Relaxed crystal structures

Sr2YCu2NbO8 (P4/mmm), relaxed in r2SCAN:
{"group": "P4/mmm", "cell": {"a": 3.891, "c": 11.519}, "sites": [["Sr", "2g", 0, 0, 0.299], ["Y", "1a", 0, 0, 0], ["Cu", "2h", 0.5, 0.5, 0.1369], ["Nb", "1d", 0.5, 0.5, 0.5], ["O", "2e", 0, 0.5, 0.5], ["O", "2h", 0.5, 0.5, 0.3296], ["O", "4i", 0, 0.5, 0.1248]]}

Y2CuO4 (I4/mmm), relaxed in r2SCAN:
{"group": "I4/mmm", "cell": {"a": 3.843, "c": 11.637}, "sites": [["Y", "4e", 0, 0, 0.3487], ["Cu", "2a", 0, 0, 0], ["O", "4c", 0, 0.5, 0], ["O", "4d", 0, 0.5, 0.25]]}

TlCu2FeS3 (Pma2), relaxed in r2SCAN:
{"group": "Pma2", "cell": {"a": 5.472, "b": 5.433, "c": 9.254}, "sites": [["Tl", "2c", 0.25, 0.2499, 0.986], ["Fe", "2a", 0, 0, 0.6277], ["Cu", "2a", 0, 0, 0.33], ["Cu", "2b", 0, 0.5, 0.3183], ["S", "2c", 0.25, 0.2417, 0.488], ["S", "2c", 0.25, 0.7731, 0.7596], ["S", "2c", 0.25, 0.7513, 0.1894]]}

KTlCuFeS3 (P2/c), relaxed in r2SCAN:
{"group": "P2/c", "cell": {"a": 6.675, "b": 11.679, "c": 5.284, "beta": 109.66}, "sites": [["Fe", "2e", 0, 0.9965, 0.25], ["Tl", "2e", 0, 0.3356, 0.25], ["K", "2f", 0.5, 0.8336, 0.25], ["Cu", "2b", 0.5, 0.5, 0], ["S", "2f", 0.5, 0.357, 0.25], ["S", "4g", 0.1971, 0.1089, 0.0914]]}

LiTlCuFeSe3 (Pma2), relaxed in r2SCAN:
{"group": "Pma2", "cell": {"a": 5.754, "b": 5.901, "c": 9.502}, "sites": [["Tl", "2c", 0.25, 0.233, 0.99], ["Fe", "2a", 0, 0, 0.6176], ["Cu", "2a", 0, 0, 0.3111], ["Li", "2b", 0, 0.5, 0.3192], ["Se", "2c", 0.25, 0.2317, 0.4738], ["Se", "2c", 0.25, 0.7755, 0.7517], ["Se", "2c", 0.25, 0.7504, 0.1728]]}

Li3Tl2CuFe2Se6 (P2), relaxed in r2SCAN:
{"group": "P2", "cell": {"a": 5.782, "b": 9.571, "c": 5.926, "beta": 88.81}, "sites": [["Tl", "2e", 0.2435, 0.99, 0.2385], ["Fe", "1a", 0, 0.6146, 0], ["Fe", "1c", 0.5, 0.6166, 0], ["Cu", "1a", 0, 0.3119, 0], ["Li", "1c", 0.5, 0.2993, 0], ["Li", "1b", 0, 0.3143, 0.5], ["Li", "1d", 0.5, 0.3186, 0.5], ["Se", "2e", 0.2452, 0.4725, 0.2306], ["Se", "2e", 0.2537, 0.7498, 0.7802], ["Se", "2e", 0.2439, 0.1695, 0.7473]]}
